Relaxed structures from a DFT study of an O vacancy near the interface of amorphous Al2O3 on ZnO(11-20)

They can include metastable forms and reference structures, such as a clean host or a free molecule. Learned potentials proposed many of the starting structures, and made any amorphous part.

A reaction's end (Al50HO138Zn64, charge +1), relaxed in r2SCAN:
253
Lattice="11.2082 0 0 0 10.4233 0 0 0 24.4161" pbc="T T T"
Zn 7.514 2.711 0.261
O 3.935 7.177 0.525
O 9.673 1.747 0.599
Zn 3.825 5.177 0.623
O 7.557 10.063 0.597
Zn 9.549 10.214 0.588
Zn 1.854 2.631 0.795
O 1.864 4.634 0.768
O 7.555 4.586 0.801
O 9.462 7.289 0.849
Zn 1.982 7.93 0.77
Zn 7.627 7.936 0.815
O 1.991 9.829 0.826
Zn 3.737 0.089 0.928
O 3.774 2.099 0.857
Zn 9.307 5.255 0.93
O 6.706 2.093 2.225
Zn 6.719 0.141 2.293
Zn 10.336 2.542 2.256
O 4.716 4.671 2.313
Zn 6.62 5.23 2.303
Zn 4.812 7.826 2.253
O 4.866 9.814 2.345
O 1.029 1.988 2.402
Zn 4.869 2.703 2.399
O 10.404 4.539 2.394
O 1.119 7.199 2.445
O 6.672 7.222 2.374
Zn 10.476 7.834 2.426
O 10.372 9.79 2.353
Zn 1.021 10.421 2.358
Zn 1.035 5.248 2.472
Zn 7.615 2.656 3.847
Zn 3.887 0.007 3.948
O 9.467 1.992 3.947
O 3.906 7.226 3.92
O 7.609 9.816 3.904
Zn 9.476 0.012 3.962
O 3.896 1.994 3.962
Zn 2.016 2.593 3.986
O 2.009 4.575 4.032
O 7.577 4.626 4.008
Zn 9.458 5.203 3.99
Zn 3.856 5.253 3.971
O 9.481 7.177 4.009
Zn 7.622 7.834 3.965
Zn 2.037 7.859 4.033
O 2.018 9.828 3.996
O 6.701 2.001 5.521
Zn 10.434 2.595 5.541
Zn 6.679 10.407 5.51
Zn 1.085 0 5.605
O 1.086 1.979 5.616
Zn 4.819 2.618 5.57
O 4.841 4.602 5.586
O 10.381 4.576 5.63
Zn 1.066 5.201 5.637
Zn 6.667 5.263 5.575
O 1.09 7.177 5.637
O 6.706 7.213 5.626
Zn 4.821 7.826 5.556
Zn 10.435 7.811 5.597
O 4.827 9.798 5.561
O 10.422 9.789 5.583
Zn 7.658 2.226 7.146
O 3.915 1.964 7.182
O 9.543 1.956 7.2
Zn 2.038 2.577 7.232
O 2.024 4.556 7.231
H 7.629 4.768 7.168
Zn 3.873 5.203 7.201
O 3.905 7.174 7.18
O 9.487 7.166 7.223
Zn 7.645 7.875 7.225
O 2.027 9.776 7.209
O 7.646 9.853 7.158
Zn 3.891 10.406 7.178
Zn 9.56 10.366 7.244
Zn 9.528 5.214 7.25
Zn 2.033 7.8 7.251
Zn 6.744 5.189 8.718
O 6.745 1.931 8.797
Zn 10.485 2.531 8.841
Zn 4.873 2.577 8.782
O 10.426 4.514 8.819
O 4.897 4.56 8.77
O 6.74 7.148 8.834
Zn 4.854 7.778 8.797
Zn 10.473 7.764 8.836
O 4.854 9.75 8.761
Zn 6.712 10.344 8.847
Zn 1.111 10.388 8.846
O 1.149 1.946 8.874
Zn 1.105 5.141 8.877
O 1.123 7.122 8.872
O 10.457 9.737 8.861
O 7.678 4.495 10.255
O 9.591 1.829 10.445
O 3.994 1.939 10.392
Zn 7.742 2.514 10.396
Zn 3.933 5.131 10.416
O 3.959 7.107 10.406
O 9.556 7.066 10.417
O 2.049 9.704 10.402
O 7.702 9.679 10.369
Zn 3.891 10.377 10.368
Zn 2.121 2.54 10.506
O 2.06 4.531 10.468
Zn 9.553 5.081 10.519
Zn 2.089 7.74 10.474
Zn 7.695 7.715 10.481
Zn 9.577 10.253 10.581
O 4.93 9.723 11.894
O 6.804 1.819 12.027
Zn 10.656 2.354 12.027
O 4.927 4.503 12.047
Zn 6.823 5.077 11.972
Zn 4.876 7.737 12.048
O 1.325 1.772 12.146
Zn 4.901 2.481 12.072
O 10.551 4.337 12.062
Zn 10.473 7.598 12.087
Zn 6.813 10.211 12.097
Zn 1.178 5.083 12.222
O 1.23 7.141 12.232
O 6.731 7.054 12.213
O 10.542 9.58 12.203
Zn 1.211 10.227 12.162
O 8.04 4.106 13.067
O 9.218 6.485 13.17
O 8.1 9.231 13.155
O 2.684 9.389 13.2
O 2.497 4.154 13.35
O 9.318 1.517 13.407
O 3.751 1.593 13.371
Al 7.774 2.434 13.418
O 3.77 6.766 13.385
Al 4.168 10.308 13.494
Al 9.677 4.811 13.637
Al 4.03 5.01 13.559
Al 7.857 7.54 13.57
Al 2.305 7.74 13.584
Al 2.202 2.392 13.776
Al 9.601 9.922 13.907
O 0.571 2.876 14.344
O 0.211 5.538 14.344
O 5.581 9.967 14.408
O 11.11 0.25 14.605
Al 10.402 1.937 14.842
O 6.8 1.998 14.808
O 4.928 4.215 14.834
O 9.94 8.314 14.827
O 9.508 3.7 15.069
O 1.374 8.111 15.091
Al 11.157 7.061 15.163
Al 1.27 4.34 15.31
O 7.513 7.314 15.316
Al 6.799 0.265 15.376
O 8.56 10.375 15.503
O 2.441 0.367 15.703
O 2.519 2.98 15.746
O 2.726 5.542 15.7
Al 1.001 9.852 15.714
Al 6.166 3.216 15.943
Al 3.785 4.151 16.237
O 6.869 4.855 16.247
O 4.963 7.712 16.317
Al 8.966 7.787 16.27
Al 6.294 6.524 16.419
O 10.133 1.815 16.602
O 10.297 6.644 16.642
Al 9.954 3.571 16.782
Al 3.172 1.502 16.854
O 4.654 2.68 16.911
O 0.352 4.358 16.879
Al 3.432 6.741 16.975
O 6.33 0.074 17.055
Al 9.449 0.178 17.086
O 11.097 9.734 17.209
O 7.277 2.746 17.35
O 4.544 5.369 17.455
Al 5.022 9.122 17.621
O 1.723 6.821 17.731
O 8.702 8.794 17.671
O 3.933 0.066 17.853
Al 7.419 4.58 17.914
Al 0.177 5.911 17.989
O 7.196 6.587 17.993
Al 7.018 1.259 18.224
O 9.186 4.434 18.151
O 2.148 1.615 18.424
O 3.878 7.888 18.41
O 8.67 0.736 18.62
O 2.77 4.169 18.876
Al 7.584 8.09 18.871
Al 11.106 9.045 18.867
Al 4.496 4.506 19.035
Al 1.316 3.059 19.107
O 10.685 7.32 19.126
O 6.14 9.108 19.14
Al 2.829 0.157 19.196
O 6.253 4.18 19.23
Al 2.358 7.663 19.151
O 1.634 9.258 19.312
O 10.859 2.391 19.371
O 0.38 4.759 19.412
Al 9.961 3.954 19.746
O 6.279 1.481 19.913
Al 9.673 1.268 20.087
O 10.383 9.958 20.205
O 8.635 2.785 20.32
Al 5.72 10.262 20.443
Al 6.957 3.139 20.513
O 2.175 6.655 20.497
O 8.149 7.732 20.501
Al 9.799 6.966 20.638
Al 2.318 4.817 20.675
O 3.914 10.318 20.66
O 4.184 4.739 20.786
O 1.761 3.05 20.88
O 9.467 5.239 20.907
O 6.866 4.385 21.807
O 11.022 7.622 21.781
O 6.635 9.658 21.839
O 1.375 0.178 22.044
O 10.128 1.191 21.986
Al 10.87 9.948 21.969
Al 5.275 5.09 22.107
O 5.447 6.851 22.149
Al 7.094 7.789 22.115
Al 1.642 1.984 22.216
Al 1.598 7.101 22.152
Al 3.133 10.124 22.339
O 1.833 5.28 22.377
Al 8.633 4.947 22.491
O 2.923 8.285 22.546
O 3.295 1.591 22.735
O 8.456 6.785 22.802
O 8.767 3.321 23.14
Al 10.107 2.285 23.381
Al 4.569 7.931 23.409
O 10.16 9.225 23.448
O 0.667 2.788 23.512
O 4.627 4.185 23.518
O 10.298 5.327 23.604
Al 10.219 7.361 23.555
O 4.51 9.821 23.58
Al 6.356 10.169 23.607
O 6.12 1.582 23.651
Al 4.55 2.408 23.68
Al 0.842 5.085 23.78
O 6.381 8.256 23.815
O 0.871 6.993 23.929

A reaction's end (Al50HO138Zn64, charge +1), relaxed in r2SCAN:
253
Lattice="11.2082 0 0 0 10.4233 0 0 0 24.4161" pbc="T T T"
Zn 7.535 2.693 0.291
O 3.95 7.17 0.531
O 9.69 1.738 0.601
Zn 3.856 5.169 0.632
O 7.572 10.052 0.612
Zn 9.563 10.203 0.595
Zn 1.873 2.623 0.796
O 1.888 4.625 0.764
Zn 1.996 7.922 0.772
Zn 7.643 7.925 0.826
O 2.003 9.821 0.829
Zn 3.751 0.079 0.936
O 3.791 2.091 0.864
O 7.604 4.553 0.871
Zn 9.345 5.244 0.942
O 9.482 7.278 0.857
O 6.731 2.071 2.247
Zn 6.738 0.119 2.318
Zn 10.351 2.535 2.255
O 4.767 4.657 2.306
Zn 4.837 7.814 2.257
O 4.882 9.801 2.347
O 1.045 1.982 2.404
Zn 4.897 2.688 2.402
O 10.434 4.536 2.438
Zn 6.667 5.22 2.362
O 6.698 7.213 2.39
Zn 10.49 7.817 2.442
O 10.388 9.772 2.36
Zn 1.033 10.415 2.36
Zn 1.074 5.236 2.468
O 1.135 7.187 2.451
O 9.47 1.954 3.922
Zn 7.616 2.641 3.882
O 3.928 7.221 3.927
O 7.603 9.8 3.943
O 3.938 1.98 3.972
Zn 2.059 2.565 3.98
O 2.115 4.551 3.98
Zn 3.97 5.248 3.981
Zn 9.441 5.214 3.988
O 9.494 7.167 4.035
Zn 7.612 7.816 4.011
Zn 2.067 7.866 4.019
O 2.043 9.827 3.992
Zn 3.924 10.417 3.964
Zn 9.473 10.386 3.966
O 7.601 4.614 4.086
Zn 10.46 2.421 5.51
O 10.606 4.477 5.545
Zn 6.711 0.049 5.566
O 1.126 1.935 5.603
O 6.743 2.035 5.58
Zn 4.854 2.617 5.585
O 4.891 4.603 5.619
Zn 1.298 5.261 5.568
O 1.101 7.197 5.633
O 6.707 7.151 5.64
Zn 4.852 7.813 5.568
O 4.861 9.79 5.575
O 10.418 9.77 5.611
Zn 1.096 10.374 5.608
Zn 10.419 7.778 5.652
Zn 6.786 5.17 5.784
H 10.51 4.614 6.501
O 3.912 1.96 7.179
O 9.495 1.991 7.167
Zn 2.044 2.57 7.226
Zn 7.665 2.735 7.165
O 2.026 4.555 7.231
Zn 3.889 5.203 7.211
O 9.438 7.075 7.237
O 3.904 7.175 7.187
Zn 7.599 7.865 7.235
O 2.037 9.777 7.223
O 7.639 9.804 7.17
Zn 3.905 10.402 7.176
Zn 9.498 10.418 7.242
Zn 2.042 7.809 7.268
Zn 8.853 5.236 7.586
O 10.336 4.547 8.702
Zn 6.65 5.138 8.71
O 6.762 1.981 8.75
Zn 10.447 2.549 8.806
Zn 4.87 2.553 8.784
O 4.823 4.54 8.812
Zn 1.04 5.155 8.84
Zn 4.843 7.798 8.81
Zn 10.442 7.764 8.808
O 10.433 9.738 8.836
O 4.865 9.769 8.77
Zn 1.082 10.399 8.835
Zn 6.726 10.413 8.81
O 1.112 1.964 8.854
O 1.095 7.13 8.863
O 6.707 7.118 8.854
O 7.651 4.51 10.266
O 7.684 9.691 10.35
O 9.576 1.844 10.424
O 3.965 1.942 10.39
Zn 7.719 2.52 10.382
O 1.989 4.543 10.447
Zn 3.867 5.143 10.436
O 3.927 7.12 10.409
O 9.536 7.065 10.401
O 2.027 9.717 10.391
Zn 3.876 10.379 10.366
Zn 2.093 2.551 10.486
Zn 9.534 5.082 10.513
Zn 7.67 7.724 10.475
Zn 2.058 7.753 10.465
Zn 9.56 10.261 10.559
O 4.914 9.73 11.898
O 6.784 1.827 12.016
Zn 10.636 2.354 12.012
O 10.523 4.339 12.047
O 4.893 4.514 12.05
Zn 6.792 5.086 11.977
Zn 4.856 7.745 12.046
O 1.306 1.781 12.133
Zn 4.879 2.492 12.064
Zn 10.45 7.607 12.073
Zn 6.799 10.216 12.074
Zn 1.15 5.094 12.221
O 6.71 7.064 12.215
O 1.207 7.152 12.225
O 10.519 9.589 12.189
Zn 1.191 10.236 12.151
O 8.013 4.113 13.069
O 9.199 6.49 13.159
O 8.077 9.242 13.153
O 2.663 9.402 13.192
O 2.474 4.164 13.347
O 9.301 1.522 13.397
O 3.734 1.6 13.366
Al 7.754 2.436 13.409
O 3.748 6.775 13.383
Al 4.151 10.315 13.496
Al 9.652 4.815 13.628
Al 4.007 5.02 13.57
Al 7.841 7.548 13.567
Al 2.285 7.752 13.574
Al 2.184 2.397 13.761
Al 9.585 9.927 13.898
O 0.557 2.877 14.336
O 0.197 5.541 14.328
O 5.554 9.97 14.422
O 11.096 0.253 14.596
Al 10.387 1.941 14.833
O 6.788 1.995 14.803
O 4.917 4.216 14.831
O 9.926 8.318 14.815
O 9.496 3.704 15.061
O 1.359 8.115 15.083
Al 11.143 7.064 15.15
Al 1.264 4.344 15.295
O 7.506 7.316 15.315
Al 6.786 0.263 15.375
O 8.551 10.376 15.501
O 2.43 0.366 15.702
O 2.507 2.982 15.742
O 2.725 5.544 15.689
Al 0.988 9.855 15.707
Al 6.157 3.214 15.938
Al 3.776 4.148 16.234
O 6.862 4.852 16.244
O 4.961 7.708 16.318
Al 8.96 7.794 16.265
Al 6.293 6.522 16.418
O 10.126 1.82 16.595
O 10.291 6.652 16.636
Al 3.164 1.499 16.85
Al 9.95 3.577 16.772
O 4.645 2.676 16.905
O 0.344 4.369 16.861
Al 3.431 6.74 16.972
O 6.328 0.069 17.058
Al 9.444 0.184 17.082
O 11.09 9.737 17.205
O 7.267 2.741 17.347
O 4.537 5.363 17.453
Al 5.021 9.12 17.622
O 1.724 6.819 17.726
O 8.697 8.792 17.672
O 3.93 0.062 17.848
Al 7.415 4.574 17.91
Al 0.176 5.912 17.979
O 7.191 6.581 17.994
O 9.181 4.428 18.146
Al 7.016 1.255 18.224
O 2.15 1.614 18.427
O 3.877 7.886 18.41
O 8.671 0.737 18.62
O 2.772 4.167 18.884
Al 7.584 8.082 18.874
Al 11.104 9.046 18.864
Al 4.498 4.503 19.033
Al 1.318 3.057 19.113
O 10.688 7.32 19.123
Al 2.355 7.66 19.149
O 6.141 9.103 19.144
Al 2.831 0.154 19.196
O 6.254 4.174 19.229
O 1.632 9.257 19.31
O 10.862 2.385 19.375
O 0.377 4.754 19.396
Al 9.962 3.949 19.739
O 6.282 1.475 19.916
Al 9.675 1.265 20.089
O 10.385 9.955 20.209
O 8.638 2.782 20.322
Al 5.726 10.255 20.449
Al 6.96 3.134 20.512
O 2.178 6.651 20.495
O 8.154 7.723 20.504
Al 9.809 6.96 20.637
Al 2.333 4.814 20.679
O 3.918 10.314 20.662
O 4.195 4.737 20.788
O 1.764 3.051 20.886
O 9.477 5.232 20.907
O 6.876 4.381 21.806
O 11.03 7.609 21.784
O 6.643 9.652 21.845
O 1.383 0.176 22.048
O 10.133 1.19 21.99
Al 10.877 9.949 21.973
Al 5.285 5.085 22.109
Al 7.106 7.782 22.122
Al 1.653 1.982 22.221
O 5.458 6.845 22.156
Al 1.609 7.097 22.153
Al 3.142 10.12 22.343
O 1.852 5.277 22.379
Al 8.642 4.939 22.488
O 2.934 8.279 22.549
O 3.307 1.587 22.74
O 8.465 6.773 22.811
O 8.772 3.32 23.154
Al 10.116 2.285 23.384
Al 4.581 7.926 23.415
O 0.678 2.788 23.515
O 4.645 4.176 23.52
O 10.171 9.218 23.45
O 10.316 5.316 23.611
Al 10.233 7.353 23.559
O 4.521 9.815 23.584
Al 6.37 10.161 23.618
O 6.137 1.573 23.667
Al 4.567 2.4 23.687
Al 0.861 5.074 23.779
O 6.395 8.249 23.824
O 0.885 6.986 23.931

A reaction's end (Al50HO138Zn64, charge +1), relaxed in HSE06:
253
Lattice="11.2082 0 0 0 10.4233 0 0 0 24.4161" pbc="T T T"
Zn 7.523 2.71 0.236
O 3.946 7.172 0.504
O 9.675 1.75 0.577
Zn 3.837 5.168 0.6
O 7.554 10.047 0.582
Zn 9.548 10.215 0.569
O 1.865 4.637 0.745
O 3.777 2.094 0.832
Zn 1.855 2.63 0.773
O 7.569 4.578 0.79
O 9.47 7.29 0.82
Zn 1.99 7.926 0.754
Zn 7.627 7.923 0.794
O 2.002 9.822 0.827
Zn 3.746 0.081 0.903
Zn 9.32 5.253 0.899
O 6.701 2.087 2.231
Zn 10.341 2.54 2.245
Zn 4.821 7.823 2.244
Zn 6.716 0.136 2.28
O 4.72 4.666 2.299
Zn 6.628 5.218 2.287
O 4.862 9.812 2.336
O 10.374 9.791 2.338
Zn 1.026 10.421 2.35
O 1.034 1.99 2.385
Zn 4.863 2.693 2.383
O 10.402 4.542 2.377
O 1.12 7.198 2.43
O 6.68 7.216 2.359
Zn 10.475 7.834 2.405
Zn 1.036 5.245 2.453
Zn 3.889 0.004 3.945
O 9.472 1.99 3.938
Zn 7.616 2.646 3.85
O 3.91 7.224 3.914
O 7.608 9.816 3.9
Zn 9.479 0.007 3.95
O 3.896 1.995 3.958
Zn 2.013 2.591 3.978
O 2.008 4.577 4.018
O 7.582 4.621 3.999
Zn 3.856 5.248 3.957
Zn 9.463 5.201 3.981
O 9.486 7.179 3.996
Zn 7.624 7.833 3.955
Zn 2.037 7.855 4.018
O 2.017 9.826 3.993
O 6.705 2 5.532
Zn 10.432 2.591 5.541
Zn 6.655 5.265 5.548
Zn 6.685 10.405 5.514
O 1.088 1.981 5.614
Zn 4.819 2.612 5.57
O 4.833 4.601 5.584
O 10.385 4.576 5.623
Zn 1.073 5.199 5.63
O 1.093 7.178 5.631
O 6.707 7.212 5.618
Zn 4.819 7.826 5.556
Zn 10.437 7.81 5.591
O 4.828 9.8 5.563
O 10.421 9.791 5.581
Zn 1.087 10.422 5.604
O 3.917 1.968 7.19
O 9.539 1.959 7.203
Zn 7.656 2.253 7.159
Zn 2.037 2.578 7.234
O 2.022 4.561 7.235
H 7.625 4.742 7.181
Zn 3.876 5.204 7.207
Zn 9.55 5.217 7.25
O 3.909 7.178 7.186
O 9.493 7.167 7.224
Zn 2.032 7.799 7.25
Zn 7.645 7.862 7.225
O 2.027 9.778 7.214
O 7.644 9.844 7.165
Zn 3.894 10.406 7.185
Zn 9.555 10.366 7.242
O 6.747 1.938 8.809
Zn 10.483 2.534 8.848
Zn 4.869 2.577 8.796
O 10.425 4.52 8.831
O 4.882 4.564 8.789
Zn 6.725 5.197 8.759
O 6.74 7.155 8.843
Zn 4.851 7.784 8.809
Zn 10.472 7.768 8.845
O 4.851 9.758 8.777
O 1.148 1.95 8.879
Zn 1.109 5.144 8.886
O 1.125 7.128 8.879
O 10.454 9.743 8.866
Zn 6.713 10.348 8.85
Zn 1.111 10.389 8.852
O 7.666 4.504 10.288
O 3.994 1.946 10.412
Zn 7.735 2.52 10.418
Zn 3.926 5.139 10.445
O 3.962 7.117 10.425
O 9.555 7.077 10.429
O 2.048 9.713 10.415
O 7.692 9.689 10.387
Zn 3.895 10.382 10.392
O 9.588 1.841 10.456
Zn 2.118 2.541 10.517
O 2.054 4.536 10.486
Zn 9.543 5.09 10.527
Zn 2.09 7.749 10.483
Zn 7.693 7.726 10.497
Zn 9.57 10.265 10.584
O 4.924 9.726 11.927
Zn 10.644 2.364 12.046
Zn 6.808 5.081 12.011
O 6.801 1.834 12.056
Zn 4.892 2.492 12.1
O 10.541 4.346 12.075
O 4.907 4.516 12.088
Zn 10.467 7.61 12.103
Zn 4.873 7.737 12.078
Zn 6.806 10.224 12.115
O 1.315 1.78 12.16
Zn 1.171 5.088 12.237
O 1.225 7.15 12.242
O 6.735 7.063 12.236
O 10.53 9.591 12.215
Zn 1.205 10.234 12.174
O 8.037 4.114 13.09
O 9.22 6.491 13.191
O 8.088 9.239 13.179
O 2.676 9.393 13.219
O 9.31 1.524 13.421
O 3.735 1.594 13.386
Al 7.774 2.446 13.446
O 2.476 4.159 13.386
O 3.754 6.772 13.405
Al 4.156 10.313 13.518
Al 9.675 4.815 13.647
Al 4.005 5.019 13.603
Al 7.864 7.547 13.59
Al 2.291 7.746 13.594
Al 2.19 2.388 13.793
Al 9.591 9.928 13.919
O 0.565 2.873 14.359
O 0.209 5.545 14.35
O 5.561 9.985 14.44
O 11.097 0.254 14.614
O 6.794 2.004 14.826
O 9.931 8.32 14.838
Al 10.394 1.939 14.852
O 4.92 4.21 14.854
O 9.508 3.699 15.073
O 1.359 8.117 15.095
Al 11.147 7.065 15.168
Al 1.276 4.344 15.3
O 7.516 7.31 15.331
Al 6.794 0.273 15.391
O 8.554 10.385 15.514
O 2.421 0.379 15.708
O 2.741 5.544 15.696
Al 0.989 9.857 15.716
O 2.515 2.983 15.759
Al 6.151 3.216 15.96
Al 3.778 4.149 16.253
O 6.86 4.851 16.257
O 4.974 7.704 16.329
Al 8.965 7.788 16.281
Al 6.302 6.521 16.432
O 10.131 1.822 16.608
O 10.295 6.647 16.646
Al 9.967 3.578 16.778
Al 3.161 1.504 16.858
O 4.642 2.684 16.931
O 0.356 4.369 16.867
Al 3.44 6.739 16.979
O 6.332 0.073 17.068
Al 9.45 0.185 17.085
O 11.091 9.737 17.209
O 7.265 2.744 17.359
O 4.54 5.367 17.466
Al 5.021 9.121 17.62
O 1.727 6.814 17.719
O 8.704 8.793 17.679
O 3.929 0.062 17.837
Al 7.42 4.569 17.915
Al 0.183 5.908 17.981
O 7.204 6.581 17.997
O 9.186 4.427 18.14
Al 7.025 1.255 18.229
O 2.154 1.61 18.434
O 3.865 7.896 18.4
O 8.677 0.736 18.619
O 2.772 4.162 18.879
Al 7.583 8.086 18.868
Al 11.101 9.043 18.861
Al 4.498 4.491 19.031
Al 1.323 3.056 19.113
O 10.693 7.319 19.121
Al 2.348 7.659 19.138
O 6.136 9.098 19.135
Al 2.831 0.144 19.183
O 6.254 4.173 19.229
O 1.63 9.254 19.299
O 10.866 2.392 19.367
O 0.381 4.754 19.397
Al 9.966 3.951 19.73
O 6.289 1.472 19.914
Al 9.683 1.27 20.08
O 10.387 9.958 20.199
O 8.643 2.782 20.306
Al 5.723 10.254 20.433
Al 6.968 3.132 20.502
O 2.177 6.65 20.482
O 8.151 7.728 20.492
Al 9.801 6.963 20.628
O 3.919 10.311 20.642
Al 2.329 4.815 20.669
O 4.191 4.734 20.777
O 1.764 3.054 20.881
O 9.469 5.237 20.885
O 6.875 4.372 21.796
O 11.027 7.615 21.765
O 6.636 9.648 21.824
O 1.384 0.17 22.027
O 10.139 1.192 21.971
Al 10.877 9.953 21.956
Al 5.286 5.077 22.092
O 5.456 6.836 22.138
Al 1.603 7.102 22.132
Al 7.097 7.779 22.099
Al 1.649 1.972 22.202
Al 3.141 10.116 22.317
O 1.844 5.287 22.364
Al 8.646 4.944 22.466
O 2.934 8.279 22.523
O 3.304 1.577 22.713
O 8.464 6.777 22.779
O 8.787 3.325 23.12
Al 10.121 2.285 23.365
Al 4.576 7.924 23.388
O 10.168 9.226 23.426
O 0.679 2.761 23.498
O 4.638 4.168 23.497
Al 10.226 7.363 23.53
O 6.125 1.569 23.639
O 10.314 5.328 23.58
O 4.516 9.811 23.559
Al 6.36 10.156 23.589
Al 4.556 2.393 23.66
Al 0.854 5.109 23.764
O 6.386 8.248 23.79
O 0.878 7.001 23.905
